Relaxed structures: Al0.25Ga0.75N/In0.125Ga0.875N on GaN(10−10)

Each layer is strained to the substrate's lattice, and an alloy is one quasirandom cell.

A superlattice of the two layers (Al8Ga52In4N64), relaxed in r2SCAN:
128
Lattice="10.362 0 0 0 6.364 0 0 0 22.1843" pbc="T T T"
Ga 3.871 1.559 0.931
N 5.837 1.625 0.895
Ga 9.057 1.586 0.894
N 5.839 4.743 0.906
Ga 3.871 4.807 0.934
Ga 9.057 4.779 0.898
N 0.652 1.537 0.954
N 0.652 4.828 0.956
Al 1.291 0.001 1.845
Ga 6.451 0.007 1.815
N 8.398 0.001 1.803
Ga 1.282 3.182 1.803
N 3.236 3.182 1.8
Al 6.456 3.179 1.798
N 8.361 3.182 1.782
N 3.2 0.001 1.9
N 0.65 0.003 3.613
Ga 9.053 0.007 3.631
N 5.864 3.144 3.607
N 0.631 3.179 3.633
Ga 3.893 3.178 3.631
Ga 9.031 3.174 3.62
Al 3.874 0.003 3.653
N 5.779 0.039 3.655
Ga 1.293 1.59 4.538
N 3.256 1.562 4.524
Al 6.447 1.586 4.539
N 8.352 1.587 4.533
Ga 1.291 4.774 4.534
N 3.263 4.801 4.519
Ga 6.454 4.778 4.532
N 8.412 4.776 4.532
N 5.858 1.556 6.348
N 0.654 1.622 6.374
Ga 3.887 1.592 6.365
Ga 9.046 1.588 6.358
N 0.664 4.741 6.375
Ga 3.878 4.77 6.366
N 5.838 4.808 6.385
Ga 9.057 4.775 6.365
Al 1.292 3.18 7.24
Ga 1.282 0.001 7.267
N 3.235 0.001 7.271
Al 6.462 0.001 7.272
N 8.369 0 7.271
N 3.207 3.179 7.289
Ga 6.458 3.182 7.274
N 8.406 3.182 7.266
N 0.653 3.183 8.997
Al 3.877 3.184 9.06
N 5.781 3.217 9.113
Ga 9.061 3.187 9.091
N 5.863 6.328 9.077
N 0.641 6.361 9.103
Ga 3.892 6.36 9.099
Ga 9.039 6.358 9.107
Ga 1.294 1.623 9.961
N 3.267 1.641 9.959
Ga 6.46 1.598 9.997
N 8.409 1.6 10.01
Ga 1.294 4.739 9.963
N 3.26 4.72 9.961
Al 6.455 4.765 9.994
N 8.351 4.762 10.005
Ga 3.92 1.627 11.797
Ga 9.037 1.623 11.848
N 0.603 1.714 11.756
N 0.589 4.647 11.751
Ga 3.932 4.735 11.792
Ga 9.023 4.74 11.837
N 5.888 4.765 11.805
N 5.868 1.598 11.855
N 3.354 6.36 12.607
In 1.251 6.359 12.748
Ga 1.292 3.184 12.778
N 3.261 3.185 12.797
Ga 6.47 3.187 12.805
N 8.409 3.182 12.828
Ga 6.523 6.359 12.763
N 8.483 6.363 12.79
In 3.915 0 14.627
N 0.657 3.183 14.638
N 6.025 6.361 14.643
Ga 9.039 -0.001 14.679
Ga 3.869 3.183 14.672
N 5.829 3.185 14.66
Ga 9.073 3.183 14.66
N 0.623 0 14.756
Ga 1.259 1.601 15.622
Ga 6.513 1.607 15.601
N 8.446 1.607 15.612
Ga 1.258 4.763 15.624
Ga 6.514 4.756 15.605
N 8.447 4.757 15.614
N 3.196 1.676 15.664
N 3.196 4.689 15.666
N 0.598 1.495 17.425
N 0.598 4.869 17.427
Ga 3.918 1.586 17.457
N 5.872 1.587 17.454
Ga 9.039 1.57 17.468
Ga 3.917 4.778 17.457
N 5.871 4.778 17.456
Ga 9.039 4.795 17.468
N 3.361 3.182 18.333
Ga 1.296 0.001 18.408
N 3.263 0 18.42
Ga 6.467 0 18.423
N 8.405 0 18.429
Ga 6.518 3.183 18.397
N 8.477 3.182 18.422
In 1.26 3.182 18.465
N 0.65 0 20.263
Ga 3.869 0 20.293
N 5.83 0 20.282
Ga 9.068 0 20.264
In 3.924 3.183 20.343
N 6.033 3.184 20.279
Ga 9.029 3.183 20.316
N 0.613 3.183 20.478
Ga 6.51 1.571 21.235
N 8.449 1.567 21.229
Ga 6.51 4.795 21.242
N 8.449 4.798 21.231
Ga 1.252 1.549 21.291
N 3.187 1.48 21.314
Ga 1.253 4.816 21.292
N 3.189 4.886 21.316
